Relaxed structures: Fm-3m KBr(100) on Pmn21 Te2SO7(010)

2 cells of KBr(100) on 1 of Te2SO7(010), with [011] along [001]; the film is strained by −0.7% and −4.7% in the plane and +0.5% along its normal. The learned potential PET-MAD placed the film on the substrate, for up to three pairs of terminations. DFT then relaxed up to 6 Å on each side of the interface, with the rest of the substrate held and the rest of the film rigid, and the same atoms of each slab alone.

The interface (12 Br, 12 K, 42 O, 6 S and 12 Te atoms), relaxed in r2SCAN+rVV10:
84
Lattice="4.5979 0 0 0 8.8242 0 0 0 56" pbc="T T F"
O 0.319 4.415 7.166
S 4.328 4.416 8.454
O 3.463 3.195 8.669
O 3.466 5.638 8.671
O 0.731 4.413 9.584
Te 2.303 2.673 10.437
Te 2.296 6.148 10.445
O 3.974 1.97 11.052
O 2.817 4.411 11.106
O 3.965 6.855 11.059
O 1.686 2.403 12.36
O 1.678 6.41 12.367
O 0.513 8.822 12.397
Te 4.594 1.777 12.967
Te 4.589 7.047 12.972
O 0.136 4.412 13.964
O 3.021 0 14.093
O 1.102 1.22 14.884
O 1.102 7.604 14.884
S 1.938 0 15.089
S 4.237 4.412 15.335
O 3.401 3.192 15.54
O 3.401 5.632 15.54
O 0.722 4.412 16.33
O 2.435 0 16.46
Te 2.282 2.643 17.438
Te 2.282 6.181 17.438
O 4.002 2.091 18.023
O 2.716 4.412 18.047
O 4.002 6.733 18.023
O 0.418 0 19.308
O 1.703 2.321 19.332
O 1.703 6.503 19.332
Te 4.58 1.769 19.917
Te 4.58 7.055 19.917
O 0.136 4.412 20.894
O 3.021 0 21.024
O 1.102 1.22 21.815
O 1.102 7.604 21.815
S 1.938 0 22.02
S 4.237 4.412 22.265
O 3.401 3.192 22.47
O 3.401 5.632 22.47
O 0.722 4.412 23.261
O 2.434 0 23.394
Te 2.279 2.64 24.383
Te 2.277 6.181 24.384
O 3.964 2.013 24.991
O 2.786 4.41 24.958
O 3.961 6.809 24.992
O 0.499 8.82 26.228
O 1.652 2.439 26.283
O 1.649 6.378 26.283
Te 4.586 1.729 26.891
Te 4.583 7.088 26.893
O 2.999 8.82 27.671
O 1.171 1.216 28.668
O 1.169 7.602 28.667
S 2.035 8.82 28.845
O 2.707 8.819 30.096
Br 0.29 4.461 31.936
K 2.597 2.199 32.292
K 2.597 6.724 32.292
Br 0.308 0.052 32.543
K 0.275 4.458 35.503
Br 2.573 2.274 35.585
Br 2.573 6.642 35.584
K 0.274 0.046 35.685
Br 0.27 0.044 38.886
K 2.569 2.25 38.886
Br 0.27 4.457 38.886
K 2.569 6.662 38.886
K 0.27 0.044 42.177
Br 2.569 2.25 42.177
K 0.27 4.457 42.177
Br 2.569 6.662 42.177
Br 0.277 0.049 45.458
K 2.577 2.255 45.468
Br 0.277 4.461 45.458
K 2.577 6.667 45.468
K 0.271 0.05 48.735
K 0.271 4.462 48.735
Br 2.569 2.257 48.76
Br 2.569 6.669 48.76

The strained slab of Fm-3m KBr(100) alone (12 Br and 12 K atoms), relaxed in r2SCAN+rVV10:
24
Lattice="4.5979 0 0 0 8.8242 0 0 0 30.24" pbc="T T F"
Br 0.266 0.039 6.898
K 2.565 2.241 6.917
Br 0.268 4.446 6.892
K 2.565 6.651 6.915
K 0.256 0.033 10.185
Br 2.552 2.24 10.195
K 0.253 4.448 10.184
Br 2.555 6.655 10.192
Br 0.257 0.038 13.474
K 2.555 2.244 13.474
Br 0.257 4.45 13.474
K 2.555 6.656 13.474
K 0.257 0.038 16.765
Br 2.555 2.244 16.765
K 0.257 4.45 16.765
Br 2.555 6.656 16.765
Br 0.263 0.043 20.047
Br 0.263 4.455 20.047
K 2.563 2.249 20.056
K 2.563 6.661 20.056
K 0.257 0.043 23.323
Br 2.555 2.251 23.348
K 0.257 4.455 23.323
Br 2.555 6.663 23.348
